Relaxed structures from a DFT study of an adlayer of C2H5 on Ru(10-11)

They can include metastable forms and reference structures, such as a clean host or a free molecule. Learned potentials proposed many of the starting structures, and made any amorphous part.

A slab (C2H5Ru56), relaxed in rev-vdW-DF2 with the first 28 atoms held:
63
Lattice="9.7555 0 0 -4.8777 9.4871 0 0 0 25" pbc="T T F"
Ru 3.493 0 6
Ru 8.371 1.355 6
Ru 3.493 2.711 6
Ru -1.385 4.066 6
Ru 3.493 5.421 6
Ru -1.385 6.777 6
Ru 3.493 8.132 6
Ru 0.866 0 6.343
Ru 5.743 1.355 6.343
Ru 0.866 2.711 6.343
Ru 5.744 4.066 6.343
Ru 0.866 5.421 6.343
Ru 5.744 6.777 6.343
Ru 0.866 8.132 6.343
Ru 7.241 0 8.058
Ru 2.363 1.355 8.058
Ru 7.241 2.711 8.058
Ru 2.363 4.066 8.058
Ru -2.515 5.421 8.058
Ru 2.363 6.777 8.058
Ru -2.515 8.132 8.058
Ru 4.614 0 8.401
Ru -0.264 1.355 8.401
Ru 4.614 2.711 8.401
Ru -0.264 4.066 8.401
Ru 4.614 5.421 8.401
Ru -0.264 6.777 8.401
Ru 4.614 8.132 8.401
Ru 1.216 2.719 10.145
Ru 1.231 5.426 10.15
Ru 1.226 0.01 10.153
Ru 6.095 1.358 10.16
Ru 6.105 4.077 10.17
Ru 6.103 6.783 10.155
Ru 1.223 8.142 10.156
Ru 8.351 0.006 10.488
Ru 3.489 1.368 10.493
Ru 8.34 2.717 10.49
Ru 3.49 4.06 10.493
Ru -1.396 5.439 10.464
Ru 3.472 6.787 10.485
Ru -1.406 8.137 10.485
Ru 0.142 1.359 12.139
Ru 0.131 4.077 12.135
Ru 5.008 5.447 12.139
Ru 0.132 6.774 12.14
Ru 5.013 8.141 12.147
Ru 0.125 9.467 12.141
Ru 4.977 2.715 12.192
Ru 2.344 0.004 12.429
Ru 2.314 2.719 12.416
Ru 2.346 5.428 12.428
Ru -2.532 6.777 12.427
Ru 2.344 8.13 12.428
Ru 7.256 1.357 12.458
Ru 7.238 4.054 12.478
H 4.619 2.532 14.177
C 6.868 2.814 14.226
H 7.299 1.759 14.396
C 5.476 2.884 14.843
H 7.608 3.427 14.782
H 5.219 3.907 15.145
H 5.371 2.203 15.706

A slab (C2H5Ru56), relaxed in rev-vdW-DF2 with the first 28 atoms held:
63
Lattice="9.7555 0 0 -4.8777 9.4871 0 0 0 25" pbc="T T F"
Ru 3.493 0 6
Ru 8.371 1.355 6
Ru 3.493 2.711 6
Ru -1.385 4.066 6
Ru 3.493 5.421 6
Ru -1.385 6.777 6
Ru 3.493 8.132 6
Ru 0.866 0 6.343
Ru 5.743 1.355 6.343
Ru 0.866 2.711 6.343
Ru 5.744 4.066 6.343
Ru 0.866 5.421 6.343
Ru 5.744 6.777 6.343
Ru 0.866 8.132 6.343
Ru 7.241 0 8.058
Ru 2.363 1.355 8.058
Ru 7.241 2.711 8.058
Ru 2.363 4.066 8.058
Ru -2.515 5.421 8.058
Ru 2.363 6.777 8.058
Ru -2.515 8.132 8.058
Ru 4.614 0 8.401
Ru -0.264 1.355 8.401
Ru 4.614 2.711 8.401
Ru -0.264 4.066 8.401
Ru 4.614 5.421 8.401
Ru -0.264 6.777 8.401
Ru 4.614 8.132 8.401
Ru 1.231 0.008 10.152
Ru 6.099 1.37 10.156
Ru 1.22 2.715 10.151
Ru 6.1 4.075 10.152
Ru 1.222 5.427 10.152
Ru 6.098 6.788 10.153
Ru 1.221 8.133 10.153
Ru 8.353 0.005 10.487
Ru 3.491 1.354 10.487
Ru 8.353 2.714 10.496
Ru 3.473 4.079 10.485
Ru -1.407 5.422 10.488
Ru 3.476 6.784 10.497
Ru -1.386 8.145 10.489
Ru 0.139 1.359 12.144
Ru 4.992 2.749 12.139
Ru 0.139 4.065 12.148
Ru 0.117 6.75 12.138
Ru 5.015 8.139 12.145
Ru 5.055 0.008 12.176
Ru 5.016 5.436 12.151
Ru 2.344 0.009 12.422
Ru 2.342 2.709 12.425
Ru 7.221 4.092 12.426
Ru 2.344 5.409 12.43
Ru -2.533 6.795 12.426
Ru 7.246 1.401 12.454
Ru 2.368 8.1 12.453
C 6.183 0.009 14.029
H 6.875 0.91 14.284
H 1.998 8.593 14.278
H 4.529 0.899 15.14
H -0.356 8.604 15.126
C 5.166 0.005 15.187
H 0.805 9.481 16.162

A slab (C2H5Ru56), relaxed in rev-vdW-DF2 with the first 28 atoms held:
63
Lattice="9.7555 0 0 -4.8777 9.4871 0 0 0 25" pbc="T T F"
Ru 3.493 0 6
Ru 8.371 1.355 6
Ru 3.493 2.711 6
Ru -1.385 4.066 6
Ru 3.493 5.421 6
Ru -1.385 6.777 6
Ru 3.493 8.132 6
Ru 0.866 0 6.343
Ru 5.743 1.355 6.343
Ru 0.866 2.711 6.343
Ru 5.744 4.066 6.343
Ru 0.866 5.421 6.343
Ru 5.744 6.777 6.343
Ru 0.866 8.132 6.343
Ru 7.241 0 8.058
Ru 2.363 1.355 8.058
Ru 7.241 2.711 8.058
Ru 2.363 4.066 8.058
Ru -2.515 5.421 8.058
Ru 2.363 6.777 8.058
Ru -2.515 8.132 8.058
Ru 4.614 0 8.401
Ru -0.264 1.355 8.401
Ru 4.614 2.711 8.401
Ru -0.264 4.066 8.401
Ru 4.614 5.421 8.401
Ru -0.264 6.777 8.401
Ru 4.614 8.132 8.401
Ru 1.221 5.43 10.148
Ru 1.224 0.009 10.153
Ru 6.102 1.364 10.154
Ru 1.219 2.721 10.154
Ru 6.097 4.065 10.153
Ru 6.111 6.791 10.166
Ru 1.228 8.138 10.151
Ru 8.351 0.011 10.486
Ru 3.47 1.361 10.488
Ru 8.35 2.718 10.494
Ru 3.49 4.08 10.493
Ru -1.409 5.429 10.486
Ru 3.491 6.769 10.492
Ru -1.392 8.158 10.461
Ru 4.992 2.685 12.14
Ru 0.142 4.073 12.145
Ru 0.126 6.79 12.136
Ru 4.998 8.166 12.138
Ru 0.13 9.484 12.142
Ru 0.136 1.365 12.151
Ru 4.992 5.438 12.19
Ru 7.22 1.347 12.428
Ru 2.339 2.716 12.428
Ru 2.323 5.432 12.423
Ru 2.341 8.136 12.429
Ru -2.535 9.484 12.425
Ru 7.26 4.048 12.452
Ru -2.532 6.763 12.468
C 6.37 5.536 14.032
H 5.217 5.34 14.096
H 6.781 4.47 14.267
C -3.074 6.352 15.303
H -3.629 7.3 15.295
H -2 6.578 15.368
H 6.397 5.789 16.208

A slab (C2H5Ru56), relaxed in rev-vdW-DF2 with the first 28 atoms held:
63
Lattice="9.7555 0 0 -4.8777 9.4871 0 0 0 25" pbc="T T F"
Ru 3.493 0 6
Ru 8.371 1.355 6
Ru 3.493 2.711 6
Ru -1.385 4.066 6
Ru 3.493 5.421 6
Ru -1.385 6.777 6
Ru 3.493 8.132 6
Ru 0.866 0 6.343
Ru 5.743 1.355 6.343
Ru 0.866 2.711 6.343
Ru 5.744 4.066 6.343
Ru 0.866 5.421 6.343
Ru 5.744 6.777 6.343
Ru 0.866 8.132 6.343
Ru 7.241 0 8.058
Ru 2.363 1.355 8.058
Ru 7.241 2.711 8.058
Ru 2.363 4.066 8.058
Ru -2.515 5.421 8.058
Ru 2.363 6.777 8.058
Ru -2.515 8.132 8.058
Ru 4.614 0 8.401
Ru -0.264 1.355 8.401
Ru 4.614 2.711 8.401
Ru -0.264 4.066 8.401
Ru 4.614 5.421 8.401
Ru -0.264 6.777 8.401
Ru 4.614 8.132 8.401
Ru 1.222 5.426 10.15
Ru 1.22 0.003 10.157
Ru 6.102 1.364 10.15
Ru 1.235 2.721 10.163
Ru 6.105 4.071 10.151
Ru 6.101 6.783 10.152
Ru 1.223 8.143 10.151
Ru 8.368 0.012 10.489
Ru 3.471 1.36 10.488
Ru -1.379 2.708 10.493
Ru 3.475 4.077 10.483
Ru -1.403 5.432 10.485
Ru 3.47 6.775 10.484
Ru -1.402 8.136 10.485
Ru 5.018 0.007 12.144
Ru 5.025 2.717 12.134
Ru 0.124 4.102 12.137
Ru 5.019 5.42 12.144
Ru 0.137 6.789 12.146
Ru 4.989 8.104 12.134
Ru 0.133 1.369 12.189
Ru 7.216 1.364 12.421
Ru 7.225 4.072 12.428
Ru 2.343 5.446 12.421
Ru -2.531 6.776 12.425
Ru 2.341 8.145 12.425
Ru 2.374 2.72 12.502
Ru -2.513 9.452 12.452
C 1.476 1.339 14.055
H 0.372 1.256 14.293
H 1.881 0.314 14.364
H 2.793 3.198 14.361
C 2.128 2.428 14.911
H 1.381 3.044 15.427
H 2.839 1.991 15.626

A slab (C2H5Ru56), relaxed in rev-vdW-DF2 with the first 28 atoms held:
63
Lattice="9.7555 0 0 -4.8777 9.4871 0 0 0 25" pbc="T T F"
Ru 3.493 0 6
Ru 8.371 1.355 6
Ru 3.493 2.711 6
Ru -1.385 4.066 6
Ru 3.493 5.421 6
Ru -1.385 6.777 6
Ru 3.493 8.132 6
Ru 0.866 0 6.343
Ru 5.743 1.355 6.343
Ru 0.866 2.711 6.343
Ru 5.744 4.066 6.343
Ru 0.866 5.421 6.343
Ru 5.744 6.777 6.343
Ru 0.866 8.132 6.343
Ru 7.241 0 8.058
Ru 2.363 1.355 8.058
Ru 7.241 2.711 8.058
Ru 2.363 4.066 8.058
Ru -2.515 5.421 8.058
Ru 2.363 6.777 8.058
Ru -2.515 8.132 8.058
Ru 4.614 0 8.401
Ru -0.264 1.355 8.401
Ru 4.614 2.711 8.401
Ru -0.264 4.066 8.401
Ru 4.614 5.421 8.401
Ru -0.264 6.777 8.401
Ru 4.614 8.132 8.401
Ru 6.098 1.364 10.148
Ru 1.22 -0.001 10.154
Ru 1.234 2.725 10.166
Ru 6.105 4.072 10.151
Ru 1.224 5.43 10.152
Ru 6.102 6.785 10.154
Ru 1.22 8.142 10.154
Ru 8.368 0.014 10.493
Ru 3.469 1.363 10.486
Ru -1.386 2.703 10.492
Ru 3.486 4.092 10.46
Ru -1.405 5.432 10.486
Ru 3.469 6.782 10.487
Ru -1.405 8.14 10.494
Ru 5.02 0.007 12.145
Ru 5.004 2.724 12.136
Ru 0.12 4.1 12.138
Ru 5.008 5.418 12.142
Ru 4.992 8.107 12.14
Ru 0.115 1.372 12.191
Ru 0.136 6.786 12.151
Ru 7.201 1.367 12.423
Ru 7.219 4.071 12.429
Ru 2.343 5.418 12.425
Ru -2.536 6.768 12.428
Ru 2.339 8.137 12.428
Ru 2.346 2.697 12.467
Ru -2.496 9.469 12.453
C 1.494 1.472 14.033
H 0.341 1.276 14.098
H 1.907 0.407 14.268
C 1.806 2.291 15.302
H 1.255 3.241 15.291
H 2.881 2.513 15.369
H 1.518 1.731 16.208

A slab (C4H10Ru56), relaxed in rev-vdW-DF2 with the first 28 atoms held:
70
Lattice="9.7555 0 0 -4.8777 9.4871 0 0 0 25" pbc="T T F"
Ru 3.493 0 6
Ru 8.371 1.355 6
Ru 3.493 2.711 6
Ru -1.385 4.066 6
Ru 3.493 5.421 6
Ru -1.385 6.777 6
Ru 3.493 8.132 6
Ru 0.866 0 6.343
Ru 5.743 1.355 6.343
Ru 0.866 2.711 6.343
Ru 5.744 4.066 6.343
Ru 0.866 5.421 6.343
Ru 5.744 6.777 6.343
Ru 0.866 8.132 6.343
Ru 7.241 0 8.058
Ru 2.363 1.355 8.058
Ru 7.241 2.711 8.058
Ru 2.363 4.066 8.058
Ru -2.515 5.421 8.058
Ru 2.363 6.777 8.058
Ru -2.515 8.132 8.058
Ru 4.614 0 8.401
Ru -0.264 1.355 8.401
Ru 4.614 2.711 8.401
Ru -0.264 4.066 8.401
Ru 4.614 5.421 8.401
Ru -0.264 6.777 8.401
Ru 4.614 8.132 8.401
Ru 6.101 6.782 10.148
Ru 1.221 0.004 10.157
Ru 6.098 1.362 10.152
Ru 1.222 2.723 10.158
Ru 6.105 4.077 10.155
Ru 1.223 5.429 10.151
Ru 1.226 8.136 10.157
Ru 8.342 0.007 10.497
Ru 3.474 1.361 10.484
Ru 8.342 2.718 10.497
Ru 3.475 4.065 10.469
Ru -1.406 5.431 10.49
Ru 3.47 6.779 10.489
Ru -1.403 8.146 10.47
Ru 5.005 0.008 12.139
Ru 0.142 1.362 12.147
Ru 5.004 2.72 12.136
Ru 0.169 4.074 12.134
Ru 4.984 5.418 12.116
Ru 0.102 6.793 12.119
Ru 5.046 8.134 12.131
Ru 2.356 0.006 12.43
Ru 7.22 1.362 12.424
Ru 2.356 2.717 12.43
Ru 7.247 4.065 12.471
Ru 2.366 5.442 12.508
Ru -2.514 6.774 12.512
Ru 2.372 8.147 12.471
C -2.419 5.534 14.304
C 2.442 6.678 14.303
H 7.077 4.404 14.365
H 2.217 7.816 14.365
H -0.3 5.231 14.699
H 4.565 6.936 14.705
H 6.447 5.95 14.808
H 1.542 6.288 14.806
C -1.166 5.747 15.148
C 3.69 6.433 15.148
H 3.911 5.357 15.228
H -0.924 6.817 15.24
H -1.301 5.343 16.169
H 3.559 6.827 16.172

A slab (C4H10Ru56), relaxed in rev-vdW-DF2 with the first 28 atoms held:
70
Lattice="9.7555 0 0 -4.8777 9.4871 0 0 0 25" pbc="T T F"
Ru 3.493 0 6
Ru 8.371 1.355 6
Ru 3.493 2.711 6
Ru -1.385 4.066 6
Ru 3.493 5.421 6
Ru -1.385 6.777 6
Ru 3.493 8.132 6
Ru 0.866 0 6.343
Ru 5.743 1.355 6.343
Ru 0.866 2.711 6.343
Ru 5.744 4.066 6.343
Ru 0.866 5.421 6.343
Ru 5.744 6.777 6.343
Ru 0.866 8.132 6.343
Ru 7.241 0 8.058
Ru 2.363 1.355 8.058
Ru 7.241 2.711 8.058
Ru 2.363 4.066 8.058
Ru -2.515 5.421 8.058
Ru 2.363 6.777 8.058
Ru -2.515 8.132 8.058
Ru 4.614 0 8.401
Ru -0.264 1.355 8.401
Ru 4.614 2.711 8.401
Ru -0.264 4.066 8.401
Ru 4.614 5.421 8.401
Ru -0.264 6.777 8.401
Ru 4.614 8.132 8.401
Ru 6.107 1.361 10.148
Ru 1.222 5.431 10.147
Ru -3.661 9.484 10.148
Ru 1.219 2.729 10.151
Ru 6.092 4.065 10.153
Ru 6.111 6.784 10.163
Ru 1.221 8.14 10.15
Ru 8.367 0.018 10.486
Ru 3.469 1.354 10.484
Ru -1.386 2.708 10.487
Ru 3.489 4.076 10.497
Ru -1.41 5.432 10.486
Ru 3.492 6.768 10.494
Ru -1.406 8.146 10.493
Ru 4.997 2.682 12.13
Ru 0.122 4.105 12.134
Ru 0.152 6.789 12.138
Ru 4.981 8.135 12.131
Ru 0.143 9.485 12.143
Ru 0.178 1.37 12.172
Ru 5.015 5.424 12.187
Ru 7.222 1.355 12.416
Ru 2.366 2.76 12.445
Ru 7.244 4.023 12.445
Ru 2.336 5.447 12.418
Ru 2.346 8.148 12.423
Ru -2.511 9.472 12.442
Ru -2.505 6.769 12.5
C 1.321 1.388 14.025
C 6.361 5.389 14.057
H 2.027 0.495 14.274
H 2.006 2.297 14.278
H 5.258 5.302 14.291
H 6.766 4.362 14.363
H -2.093 7.251 14.379
C -2.747 6.475 14.923
H 9.417 0.492 15.123
H -0.338 2.27 15.13
C 0.306 1.381 15.184
H -3.501 7.076 15.447
H -2.035 6.035 15.636
H 0.82 1.379 16.162

A slab (C4H10Ru56), relaxed in rev-vdW-DF2 with the first 28 atoms held:
70
Lattice="9.7555 0 0 -4.8777 9.4871 0 0 0 25" pbc="T T F"
Ru 3.493 0 6
Ru 8.371 1.355 6
Ru 3.493 2.711 6
Ru -1.385 4.066 6
Ru 3.493 5.421 6
Ru -1.385 6.777 6
Ru 3.493 8.132 6
Ru 0.866 0 6.343
Ru 5.743 1.355 6.343
Ru 0.866 2.711 6.343
Ru 5.744 4.066 6.343
Ru 0.866 5.421 6.343
Ru 5.744 6.777 6.343
Ru 0.866 8.132 6.343
Ru 7.241 0 8.058
Ru 2.363 1.355 8.058
Ru 7.241 2.711 8.058
Ru 2.363 4.066 8.058
Ru -2.515 5.421 8.058
Ru 2.363 6.777 8.058
Ru -2.515 8.132 8.058
Ru 4.614 0 8.401
Ru -0.264 1.355 8.401
Ru 4.614 2.711 8.401
Ru -0.264 4.066 8.401
Ru 4.614 5.421 8.401
Ru -0.264 6.777 8.401
Ru 4.614 8.132 8.401
Ru 1.228 0.002 10.161
Ru 6.105 1.357 10.156
Ru 1.222 2.718 10.152
Ru 6.099 4.077 10.158
Ru 1.222 5.429 10.157
Ru 6.1 6.783 10.152
Ru 1.223 8.138 10.152
Ru 8.358 0.01 10.47
Ru 3.473 1.37 10.475
Ru 8.349 2.722 10.484
Ru 3.467 4.076 10.494
Ru -1.409 5.43 10.489
Ru 3.468 6.782 10.487
Ru -1.406 8.144 10.489
Ru 5.036 0.005 12.135
Ru 0.139 1.356 12.135
Ru 5.014 2.711 12.141
Ru 0.132 4.068 12.142
Ru 5.029 5.42 12.136
Ru 0.112 6.774 12.117
Ru 4.981 8.142 12.123
Ru 7.235 1.359 12.43
Ru 2.344 2.708 12.424
Ru 7.229 4.063 12.429
Ru 2.361 0.019 12.506
Ru 2.375 5.424 12.467
Ru -2.503 6.793 12.468
Ru 2.36 8.134 12.507
C 2.427 6.914 14.306
C -2.459 8.326 14.313
H 2.309 5.759 14.358
H -2.501 7.167 14.364
H 4.58 6.917 14.667
H -0.309 8.537 14.673
H 1.496 7.224 14.811
H -3.411 8.592 14.803
C 3.651 7.259 15.155
C -1.269 8.755 15.172
H 3.724 8.345 15.316
H 3.578 0.35 15.368
H 3.598 6.773 16.147
H -1.273 8.233 16.147

A slab (C4H10Ru56), relaxed in rev-vdW-DF2 with the first 28 atoms held:
70
Lattice="9.7555 0 0 -4.8777 9.4871 0 0 0 25" pbc="T T F"
Ru 3.493 0 6
Ru 8.371 1.355 6
Ru 3.493 2.711 6
Ru -1.385 4.066 6
Ru 3.493 5.421 6
Ru -1.385 6.777 6
Ru 3.493 8.132 6
Ru 0.866 0 6.343
Ru 5.743 1.355 6.343
Ru 0.866 2.711 6.343
Ru 5.744 4.066 6.343
Ru 0.866 5.421 6.343
Ru 5.744 6.777 6.343
Ru 0.866 8.132 6.343
Ru 7.241 0 8.058
Ru 2.363 1.355 8.058
Ru 7.241 2.711 8.058
Ru 2.363 4.066 8.058
Ru -2.515 5.421 8.058
Ru 2.363 6.777 8.058
Ru -2.515 8.132 8.058
Ru 4.614 0 8.401
Ru -0.264 1.355 8.401
Ru 4.614 2.711 8.401
Ru -0.264 4.066 8.401
Ru 4.614 5.421 8.401
Ru -0.264 6.777 8.401
Ru 4.614 8.132 8.401
Ru 1.219 0.001 10.15
Ru 6.092 4.062 10.15
Ru 1.218 5.43 10.145
Ru 1.221 8.141 10.149
Ru 6.107 1.363 10.15
Ru 1.216 2.728 10.155
Ru 6.108 6.788 10.165
Ru 8.365 0.019 10.488
Ru 3.469 1.36 10.486
Ru -1.39 2.711 10.495
Ru 3.489 4.078 10.501
Ru -1.412 5.435 10.485
Ru 3.486 6.763 10.494
Ru -1.396 8.158 10.47
Ru 5 2.683 12.135
Ru 0.126 4.105 12.136
Ru 0.132 6.796 12.141
Ru 4.978 8.134 12.131
Ru 0.133 9.485 12.141
Ru 0.179 1.365 12.178
Ru 4.996 5.427 12.189
Ru 7.218 1.347 12.418
Ru 2.366 2.751 12.449
Ru 7.26 4.038 12.445
Ru 2.323 5.449 12.42
Ru 2.339 8.146 12.422
Ru -2.513 9.446 12.444
Ru -2.53 6.749 12.468
C 1.326 1.372 14.029
C 6.383 5.516 14.036
H 5.232 5.325 14.104
H 2.022 0.473 14.278
H 2.019 2.274 14.283
H 6.791 4.448 14.267
H 9.417 0.486 15.128
H -0.332 2.265 15.129
C 0.308 1.373 15.187
C -3.048 6.33 15.305
H -3.611 7.273 15.308
H -1.974 6.565 15.356
H 0.821 1.372 16.165
H 6.44 5.762 16.213

A slab (C6H15Ru56), relaxed in rev-vdW-DF2 with the first 28 atoms held:
77
Lattice="9.7555 0 0 -4.8777 9.4871 0 0 0 25" pbc="T T F"
Ru 3.493 0 6
Ru 8.371 1.355 6
Ru 3.493 2.711 6
Ru -1.385 4.066 6
Ru 3.493 5.421 6
Ru -1.385 6.777 6
Ru 3.493 8.132 6
Ru 0.866 0 6.343
Ru 5.743 1.355 6.343
Ru 0.866 2.711 6.343
Ru 5.744 4.066 6.343
Ru 0.866 5.421 6.343
Ru 5.744 6.777 6.343
Ru 0.866 8.132 6.343
Ru 7.241 0 8.058
Ru 2.363 1.355 8.058
Ru 7.241 2.711 8.058
Ru 2.363 4.066 8.058
Ru -2.515 5.421 8.058
Ru 2.363 6.777 8.058
Ru -2.515 8.132 8.058
Ru 4.614 0 8.401
Ru -0.264 1.355 8.401
Ru 4.614 2.711 8.401
Ru -0.264 4.066 8.401
Ru 4.614 5.421 8.401
Ru -0.264 6.777 8.401
Ru 4.614 8.132 8.401
Ru 6.09 1.362 10.144
Ru 6.108 4.074 10.15
Ru 1.216 -0.001 10.161
Ru 1.225 2.724 10.172
Ru 1.223 5.428 10.15
Ru 6.099 6.784 10.151
Ru 1.227 8.138 10.154
Ru 8.354 0.012 10.502
Ru 3.461 1.364 10.487
Ru 8.356 2.709 10.502
Ru 3.478 4.076 10.451
Ru -1.409 5.436 10.488
Ru 3.469 6.778 10.488
Ru -1.407 8.147 10.473
Ru 5.017 0.007 12.131
Ru 5.005 2.721 12.125
Ru 0.166 4.093 12.13
Ru 4.981 5.411 12.11
Ru 0.105 6.794 12.117
Ru 5.038 8.113 12.13
Ru 0.104 1.357 12.181
Ru 7.195 1.363 12.411
Ru 2.386 0.004 12.458
Ru 2.37 2.698 12.479
Ru 7.25 4.066 12.463
Ru 2.368 5.438 12.506
Ru -2.509 6.763 12.507
Ru 2.373 8.141 12.466
H -0.21 1.201 14.229
C 2.03 1.466 14.238
C -2.439 5.527 14.303
C 2.439 6.683 14.3
H 2.444 0.398 14.384
H 7.115 4.381 14.353
H 2.228 7.827 14.353
H -0.308 5.323 14.693
H 4.567 6.912 14.696
H 2.788 2.051 14.799
H 6.41 5.892 14.813
H 1.535 6.313 14.81
C 0.649 1.545 14.884
H 0.405 2.573 15.183
C -1.197 5.781 15.156
C 3.683 6.438 15.153
H 3.889 5.361 15.259
H -1.006 6.859 15.272
H 0.561 0.877 15.761
H -1.312 5.349 16.169
H 3.56 6.86 16.169

A slab (C6H15Ru56), relaxed in rev-vdW-DF2 with the first 28 atoms held:
77
Lattice="9.7555 0 0 -4.8777 9.4871 0 0 0 25" pbc="T T F"
Ru 3.493 0 6
Ru 8.371 1.355 6
Ru 3.493 2.711 6
Ru -1.385 4.066 6
Ru 3.493 5.421 6
Ru -1.385 6.777 6
Ru 3.493 8.132 6
Ru 0.866 0 6.343
Ru 5.743 1.355 6.343
Ru 0.866 2.711 6.343
Ru 5.744 4.066 6.343
Ru 0.866 5.421 6.343
Ru 5.744 6.777 6.343
Ru 0.866 8.132 6.343
Ru 7.241 0 8.058
Ru 2.363 1.355 8.058
Ru 7.241 2.711 8.058
Ru 2.363 4.066 8.058
Ru -2.515 5.421 8.058
Ru 2.363 6.777 8.058
Ru -2.515 8.132 8.058
Ru 4.614 0 8.401
Ru -0.264 1.355 8.401
Ru 4.614 2.711 8.401
Ru -0.264 4.066 8.401
Ru 4.614 5.421 8.401
Ru -0.264 6.777 8.401
Ru 4.614 8.132 8.401
Ru 6.103 1.36 10.148
Ru 1.22 2.727 10.148
Ru 6.086 6.787 10.146
Ru -3.667 9.484 10.147
Ru 6.106 4.066 10.155
Ru 1.224 5.422 10.16
Ru 1.208 8.146 10.15
Ru 8.359 0.015 10.5
Ru 3.464 1.356 10.487
Ru 8.372 2.684 10.463
Ru 3.495 4.064 10.474
Ru -1.398 5.445 10.491
Ru 3.476 6.764 10.495
Ru -1.401 8.127 10.512
Ru 5.003 0.032 12.138
Ru 4.997 2.696 12.13
Ru 0.093 4.071 12.121
Ru 4.985 8.135 12.127
Ru 0.173 1.368 12.172
Ru 4.991 5.404 12.179
Ru 0.126 6.785 12.183
Ru 7.212 1.387 12.415
Ru 2.358 2.766 12.44
Ru -2.518 6.79 12.441
Ru 2.377 8.171 12.441
Ru -2.517 9.476 12.44
Ru 7.217 4.08 12.454
Ru 2.325 5.454 12.462
C 1.333 1.374 14.029
C 6.362 5.306 14.031
C 1.49 6.689 14.034
H 5.206 5.492 14.085
H 0.339 6.904 14.089
H 2.033 0.479 14.283
H 2.02 2.28 14.281
H -2.996 6.377 14.263
H 1.913 7.751 14.267
H 9.431 0.468 15.12
H -0.349 2.244 15.112
C 0.308 1.365 15.181
H 6.16 3.529 15.286
C 6.671 4.502 15.31
H 1.222 4.93 15.299
C 1.773 5.881 15.316
H -2.003 4.32 15.4
H 2.846 5.652 15.406
H 0.813 1.377 16.163
H 6.342 5.05 16.211
H 1.469 6.446 16.215

A slab (C6H15Ru56), relaxed in rev-vdW-DF2 with the first 28 atoms held:
77
Lattice="9.7555 0 0 -4.8777 9.4871 0 0 0 25" pbc="T T F"
Ru 3.493 0 6
Ru 8.371 1.355 6
Ru 3.493 2.711 6
Ru -1.385 4.066 6
Ru 3.493 5.421 6
Ru -1.385 6.777 6
Ru 3.493 8.132 6
Ru 0.866 0 6.343
Ru 5.743 1.355 6.343
Ru 0.866 2.711 6.343
Ru 5.744 4.066 6.343
Ru 0.866 5.421 6.343
Ru 5.744 6.777 6.343
Ru 0.866 8.132 6.343
Ru 7.241 0 8.058
Ru 2.363 1.355 8.058
Ru 7.241 2.711 8.058
Ru 2.363 4.066 8.058
Ru -2.515 5.421 8.058
Ru 2.363 6.777 8.058
Ru -2.515 8.132 8.058
Ru 4.614 0 8.401
Ru -0.264 1.355 8.401
Ru 4.614 2.711 8.401
Ru -0.264 4.066 8.401
Ru 4.614 5.421 8.401
Ru -0.264 6.777 8.401
Ru 4.614 8.132 8.401
Ru 6.094 1.362 10.146
Ru 6.104 4.074 10.15
Ru 1.222 5.431 10.149
Ru 6.098 6.783 10.149
Ru 1.23 2.728 10.168
Ru 1.22 8.139 10.154
Ru -3.662 9.483 10.156
Ru 3.482 4.083 10.449
Ru 8.355 0.014 10.504
Ru 3.467 1.364 10.481
Ru 8.357 2.705 10.503
Ru -1.41 5.436 10.489
Ru 3.466 6.78 10.49
Ru -1.409 8.146 10.48
Ru 5.017 0.009 12.136
Ru 5 2.723 12.126
Ru 0.154 4.1 12.127
Ru 4.98 5.409 12.112
Ru 0.104 6.795 12.122
Ru 5.027 8.105 12.129
Ru 0.121 1.371 12.186
Ru 7.201 1.364 12.419
Ru 2.359 2.694 12.463
Ru 7.244 4.063 12.464
Ru 2.363 5.433 12.499
Ru -2.513 6.756 12.504
Ru 2.367 8.139 12.465
Ru -2.484 9.472 12.452
C 1.507 1.474 14.034
H 0.352 1.289 14.095
H 1.906 0.4 14.263
C -2.442 5.517 14.303
C 2.424 6.678 14.298
H 7.102 4.374 14.356
H 2.239 7.826 14.354
H -0.312 5.306 14.686
H 4.553 6.866 14.705
H 6.409 5.891 14.812
H 1.51 6.324 14.803
C -1.199 5.764 15.155
C 3.659 6.405 15.155
C 1.824 2.272 15.316
H 1.294 3.235 15.309
H 3.845 5.324 15.256
H -1.005 6.842 15.274
H 2.903 2.471 15.391
H 1.516 1.712 16.216
H -1.312 5.327 16.165
H 3.538 6.823 16.172
